Relaxed structures: Pm-3m NdB6(111) on Pnma PtSi(011)

4 cells of NdB6(111) on 3 of PtSi(011), with [10-1] along [100]; the film is strained by +3.1% and −3.8% in the plane and +0.3% along its normal. The learned potential PET-MAD placed the film on the substrate, for up to three pairs of terminations. DFT then relaxed up to 6 Å on each side of the interface, with the rest of the substrate held and the rest of the film rigid, and the same atoms of each slab alone.

The interface (120 B, 20 Nd, 48 Pt and 48 Si atoms), relaxed in r2SCAN+rVV10:
236
Lattice="5.6106 0 0 0 20.8254 0 0 0 38.4" pbc="T T F"
Si 4.641 3.049 7.653
Si 3.775 6.523 7.658
Si 4.641 9.991 7.653
Si 3.775 13.465 7.658
Si 4.641 16.932 7.653
Si 3.775 20.407 7.658
Pt 2.801 1.65 8.467
Pt 5.607 5.12 8.47
Pt 2.801 8.592 8.467
Pt 5.607 12.062 8.47
Pt 2.801 15.534 8.467
Pt 5.607 19.004 8.47
Pt 5.565 1.035 8.705
Pt 2.845 4.506 8.7
Pt 5.565 7.977 8.705
Pt 2.845 11.448 8.7
Pt 5.565 14.919 8.705
Pt 2.845 18.39 8.7
Si 1.015 3.086 9.431
Si 1.785 6.558 9.435
Si 1.015 10.027 9.431
Si 1.785 13.499 9.435
Si 1.015 16.969 9.431
Si 1.785 20.441 9.435
Si 3.838 1.318 10.583
Si 4.578 4.788 10.586
Si 3.838 8.26 10.583
Si 4.578 11.73 10.586
Si 3.838 15.202 10.583
Si 4.578 18.672 10.586
Pt 2.805 3.368 11.453
Pt 5.609 6.839 11.456
Pt 2.805 10.31 11.453
Pt 5.609 13.781 11.456
Pt 2.805 17.251 11.453
Pt 5.609 20.723 11.456
Pt 0.022 2.785 11.717
Pt 2.782 6.256 11.715
Pt 0.022 9.727 11.717
Pt 2.782 13.198 11.715
Pt 0.022 16.669 11.717
Pt 2.782 20.14 11.715
Si 1.81 1.371 12.59
Si 0.995 4.842 12.59
Si 1.81 8.313 12.59
Si 0.995 11.784 12.59
Si 1.81 15.255 12.59
Si 0.995 18.725 12.59
Si 3.807 3.116 13.668
Si 4.615 6.585 13.662
Si 3.826 10.078 13.69
Si 4.61 13.529 13.67
Si 3.802 16.998 13.66
Si 4.591 20.491 13.691
Pt 2.797 5.169 14.49
Pt 0.009 15.582 14.491
Pt 5.598 8.614 14.596
Pt 2.819 19.026 14.596
Pt 2.767 1.094 14.725
Pt 5.559 1.751 14.666
Pt 2.797 8.036 14.698
Pt 0.04 11.507 14.727
Pt 2.858 12.163 14.665
Pt 0.009 18.449 14.699
Pt 5.586 4.609 14.805
Pt 2.831 15.022 14.805
Si 1.768 3.177 15.599
Si 1.822 10.104 15.611
Si 1.039 13.59 15.599
Si 0.985 20.517 15.612
Si 1.035 6.602 15.724
Si 1.772 17.015 15.725
Si 4.033 4.792 16.782
Si 4.386 15.205 16.782
Si 4.704 8.303 16.852
Si 3.715 18.715 16.851
Si 4.67 1.557 16.977
Si 3.749 11.97 16.976
Pt 2.853 6.927 17.411
Pt 5.567 17.34 17.412
Pt 2.773 0.027 17.494
Pt 0.035 10.44 17.497
Pt 2.771 2.888 17.684
Pt 2.891 9.783 17.721
Pt 0.037 13.3 17.684
Pt 5.528 20.195 17.722
Pt 0.034 6.271 18.016
Pt 2.775 16.684 18.016
Pt 5.606 3.391 18.504
Pt 2.813 13.804 18.504
Si 2.071 4.989 18.634
Si 1.123 8.383 18.556
Si 0.738 15.401 18.634
Si 1.686 18.796 18.556
Si 1.099 1.232 18.732
Si 1.71 11.645 18.732
B 5.045 5.254 20.145
B 3.376 15.666 20.145
B 2.267 0.021 20.295
B 4.285 3.695 20.331
B 3.301 5.137 20.318
B 0.543 10.434 20.293
B 2.289 10.355 20.256
B 4.135 14.108 20.331
B 5.12 15.55 20.318
B 0.521 20.767 20.256
Nd 4.135 7.961 20.437
Nd 4.286 18.373 20.437
B 1.298 8.912 20.458
B 1.512 19.325 20.458
Nd 1.503 3.116 21.094
Nd 1.307 13.529 21.094
B 5.074 0.729 21.287
B 3.354 0.794 21.273
B 4.255 2.311 21.298
B 0.507 5.959 21.285
B 2.264 5.951 21.349
B 3.346 11.142 21.287
B 5.067 11.207 21.272
B 4.166 12.724 21.298
B 0.546 16.364 21.349
B 2.303 16.372 21.285
B 1.378 7.504 21.363
B 1.432 17.917 21.363
B 4.21 0.249 22.738
B 5.106 1.763 22.733
B 4.211 10.662 22.738
B 3.315 12.176 22.733
B 5.051 12.202 22.75
B 3.371 1.79 22.75
B 1.374 5.46 22.79
B 0.491 6.95 22.758
B 2.239 6.984 22.777
B 1.437 15.873 22.79
B 0.572 17.397 22.777
B 2.319 17.363 22.758
Nd 1.393 9.883 23.029
Nd 1.417 20.295 23.029
Nd 4.209 4.755 23.124
Nd 4.213 15.168 23.123
B 0.551 2.534 23.746
B 1.4 4.078 23.728
B 5.048 7.748 23.731
B 3.324 7.758 23.748
B 4.205 9.278 23.688
B 2.26 12.946 23.746
B 1.41 14.491 23.728
B 3.373 18.161 23.731
B 5.098 18.171 23.747
B 4.216 19.691 23.688
B 2.294 2.55 23.757
B 0.517 12.963 23.757
B 3.341 8.812 25.146
B 5.075 8.802 25.141
B 3.346 19.215 25.142
B 5.08 19.225 25.146
B 1.411 2.065 25.185
B 0.535 3.586 25.159
B 2.273 3.595 25.163
B 4.202 7.277 25.179
B 1.4 12.478 25.185
B 0.538 14.008 25.164
B 2.276 13.999 25.159
B 4.219 17.69 25.179
Nd 4.211 1.374 25.612
Nd 1.405 6.581 25.612
Nd 4.211 11.787 25.612
Nd 1.405 16.993 25.612
B 1.405 0.688 26.118
B 3.353 4.36 26.137
B 5.069 4.36 26.137
B 4.21 5.894 26.118
B 0.547 9.567 26.137
B 2.264 9.567 26.137
B 1.405 11.1 26.118
B 3.353 14.773 26.137
B 5.069 14.773 26.137
B 4.21 16.306 26.118
B 0.547 19.979 26.137
B 2.264 19.979 26.137
B 0.541 0.186 27.568
B 2.269 0.187 27.568
B 4.21 3.857 27.581
B 3.346 5.393 27.568
B 5.074 5.394 27.568
B 1.405 9.064 27.581
B 0.541 10.599 27.568
B 2.269 10.6 27.568
B 4.21 14.27 27.581
B 3.346 15.805 27.568
B 5.074 15.806 27.568
B 1.405 19.476 27.581
Nd 1.409 3.121 28.005
Nd 4.214 8.328 28.005
Nd 1.409 13.534 28.005
Nd 4.214 18.74 28.005
B 4.211 2.458 28.542
B 1.405 7.664 28.542
B 4.211 12.87 28.542
B 1.405 18.077 28.542
B 3.358 0.943 28.567
B 5.063 0.943 28.566
B 0.553 6.149 28.567
B 2.258 6.149 28.566
B 3.358 11.355 28.567
B 5.063 11.355 28.566
B 0.553 16.561 28.567
B 2.258 16.562 28.566
B 3.365 1.972 30.032
B 5.06 1.972 30.031
B 0.56 7.178 30.032
B 2.254 7.178 30.031
B 3.365 12.385 30.032
B 5.06 12.385 30.031
B 0.56 17.591 30.032
B 2.254 17.591 30.031
B 4.212 0.474 30.055
B 1.406 5.68 30.055
B 4.212 10.887 30.055
B 1.406 16.093 30.055
Nd 4.21 4.899 30.359
Nd 1.405 10.105 30.359
Nd 4.21 15.311 30.359
Nd 1.405 20.518 30.359
B 0.61 2.803 30.784
B 2.205 2.806 30.783
B 1.405 4.202 30.788
B 3.415 8.01 30.784
B 5.011 8.013 30.783
B 4.211 9.408 30.788
B 0.61 13.216 30.784
B 2.205 13.219 30.783
B 1.405 14.615 30.788
B 3.415 18.422 30.784
B 5.011 18.425 30.783
B 4.211 19.821 30.788

The strained slab of Pm-3m NdB6(111) alone (120 B and 20 Nd atoms), relaxed in r2SCAN+rVV10:
140
Lattice="5.6106 0 0 0 20.8254 0 0 0 24" pbc="T T F"
B 4.213 3.637 6.864
B 3.404 5.029 6.864
B 5.023 5.029 6.864
B 1.408 8.844 6.864
B 0.598 10.235 6.864
B 2.218 10.235 6.864
B 4.213 14.05 6.864
B 3.404 15.441 6.864
B 5.023 15.441 6.864
B 1.408 19.256 6.864
B 0.598 20.648 6.864
B 2.218 20.648 6.864
Nd 1.408 2.989 7.398
Nd 4.213 8.195 7.398
Nd 1.408 13.401 7.398
Nd 4.213 18.608 7.398
B 4.213 2.173 7.629
B 1.408 7.379 7.629
B 4.213 12.585 7.629
B 1.408 17.792 7.629
B 3.348 0.664 7.665
B 5.078 0.664 7.665
B 0.543 5.87 7.665
B 2.273 5.87 7.665
B 3.348 11.076 7.665
B 5.078 11.076 7.665
B 0.543 16.283 7.665
B 2.273 16.283 7.665
B 4.213 0.185 9.136
B 3.347 1.716 9.1
B 5.079 1.716 9.1
B 1.408 5.392 9.136
B 0.542 6.922 9.1
B 2.274 6.922 9.1
B 4.213 10.598 9.136
B 3.347 12.129 9.1
B 5.079 12.129 9.1
B 1.408 15.805 9.136
B 0.542 17.335 9.1
B 2.274 17.335 9.1
Nd 4.213 4.734 9.649
Nd 1.408 9.941 9.649
Nd 4.213 15.147 9.649
Nd 1.408 20.354 9.649
B 0.533 2.481 10.104
B 2.283 2.48 10.104
B 1.408 4.02 10.092
B 3.338 7.687 10.104
B 5.088 7.687 10.104
B 4.213 9.227 10.092
B 0.533 12.893 10.104
B 2.283 12.893 10.104
B 1.408 14.433 10.092
B 3.338 18.1 10.104
B 5.088 18.1 10.104
B 4.213 19.639 10.092
B 1.408 1.986 11.54
B 0.54 3.519 11.522
B 2.276 3.519 11.521
B 4.213 7.192 11.54
B 3.345 8.725 11.522
B 5.082 8.725 11.521
B 1.408 12.399 11.54
B 0.54 13.931 11.522
B 2.276 13.931 11.521
B 4.213 17.605 11.54
B 3.345 19.138 11.522
B 5.082 19.138 11.521
Nd 4.213 1.294 11.983
Nd 1.408 6.5 11.983
Nd 4.213 11.706 11.983
Nd 1.408 16.913 11.983
B 1.408 0.607 12.489
B 3.355 4.28 12.508
B 5.071 4.28 12.508
B 4.213 5.813 12.489
B 0.55 9.486 12.508
B 2.266 9.486 12.508
B 1.408 11.02 12.489
B 3.355 14.692 12.508
B 5.071 14.692 12.508
B 4.213 16.226 12.489
B 0.55 19.899 12.508
B 2.266 19.899 12.508
B 0.543 0.105 13.939
B 2.271 0.107 13.939
B 3.349 5.312 13.939
B 5.077 5.313 13.939
B 0.543 10.518 13.939
B 2.271 10.519 13.939
B 3.349 15.725 13.939
B 5.077 15.726 13.939
B 4.213 3.777 13.952
B 1.407 8.983 13.952
B 4.213 14.189 13.952
B 1.407 19.396 13.952
Nd 1.412 3.041 14.376
Nd 4.217 8.247 14.376
Nd 1.412 13.453 14.376
Nd 4.217 18.66 14.376
B 3.361 0.862 14.938
B 5.066 0.862 14.937
B 4.213 2.377 14.912
B 0.556 6.068 14.938
B 2.261 6.068 14.937
B 1.408 7.583 14.912
B 3.361 11.275 14.938
B 5.066 11.275 14.937
B 4.213 12.79 14.912
B 0.556 16.481 14.938
B 2.261 16.481 14.937
B 1.408 17.996 14.912
B 4.214 0.393 16.425
B 3.368 1.891 16.403
B 5.062 1.891 16.402
B 1.409 5.6 16.425
B 0.563 7.098 16.403
B 2.257 7.098 16.402
B 4.214 10.806 16.425
B 3.368 12.304 16.403
B 5.062 12.304 16.402
B 1.409 16.012 16.425
B 0.563 17.511 16.403
B 2.257 17.51 16.402
Nd 4.213 4.818 16.73
Nd 1.407 10.024 16.73
Nd 4.213 15.231 16.73
Nd 1.407 20.437 16.73
B 0.613 2.723 17.155
B 2.208 2.726 17.154
B 1.408 4.122 17.159
B 3.418 7.929 17.155
B 5.013 7.932 17.154
B 4.213 9.328 17.159
B 0.613 13.135 17.155
B 2.208 13.139 17.154
B 1.408 14.534 17.159
B 3.418 18.342 17.155
B 5.013 18.345 17.154
B 4.213 19.741 17.159
